Relaxed point defects in AgInS2 (I-42d)

Each is one defect in a periodic cell, named by the atoms that it adds and removes. Nearby atoms may have rearranged, and its site needn't be the most stable one. Unless it was free, the lattice is the bulk crystal's, which may come from another functional.

One Ag vacancy (Ag15In16S32), relaxed in r2SCAN+rVV10:
63
Lattice="-11.7308 0 0 0 -11.7308 0 17.5962 17.5962 11.2726" pbc="T T T"
In -8.844 -8.842 0.023
Ag -5.865 -5.865 0
Ag 0 -5.865 0.003
In -2.887 -2.889 0.023
S -1.457 -1.34 1.274
S 1.457 1.34 1.274
S -7.408 -7.343 1.398
S -1.516 -7.346 1.42
S -4.323 -4.388 1.398
S 1.516 -4.385 1.42
S -7.384 -1.477 1.416
S -4.346 1.477 1.416
Ag -0.073 -2.845 2.729
Ag 0.073 2.845 2.729
In -2.92 -5.862 2.812
In 2.92 -5.869 2.812
Ag -5.857 -2.937 2.823
In -2.896 -0.029 2.764
In 2.896 0.029 2.764
Ag -5.874 2.937 2.823
S 4.398 -4.466 4.228
S -1.444 -4.437 4.209
S -4.383 -1.398 4.221
S 1.468 -1.413 4.212
S -1.468 1.413 4.212
S 4.383 1.398 4.221
S 1.444 4.437 4.209
S -4.398 4.466 4.228
Ag 2.923 -2.931 5.635
In 0 0 5.614
In 5.865 0 5.636
Ag -2.923 2.931 5.635
Ag 2.935 2.943 5.638
In 0 5.865 5.636
Ag 8.796 8.788 5.638
In 5.865 5.865 5.658
S 1.399 1.467 7.044
S 10.332 10.263 7.044
S 7.264 1.483 7.052
S 4.452 4.397 7.061
S 10.303 4.422 7.063
S 1.428 7.309 7.063
S 7.278 7.334 7.061
S 4.467 10.248 7.052
In 11.727 2.945 8.461
In 5.894 2.969 8.508
Ag 8.71 5.793 8.543
Ag 3.021 5.938 8.543
In 5.837 8.762 8.508
In 11.735 8.786 8.461
Ag 2.929 11.722 8.45
Ag 8.802 11.74 8.45
S 13.211 4.35 9.853
S 10.25 7.381 9.853
S 7.342 10.212 9.857
S 13.208 10.188 9.874
S 4.389 13.25 9.857
S 10.253 13.273 9.874
S 7.205 4.408 9.999
S 4.526 7.323 9.999
In 14.707 8.752 11.25
In 8.754 14.709 11.25
Ag 11.731 5.865 11.27
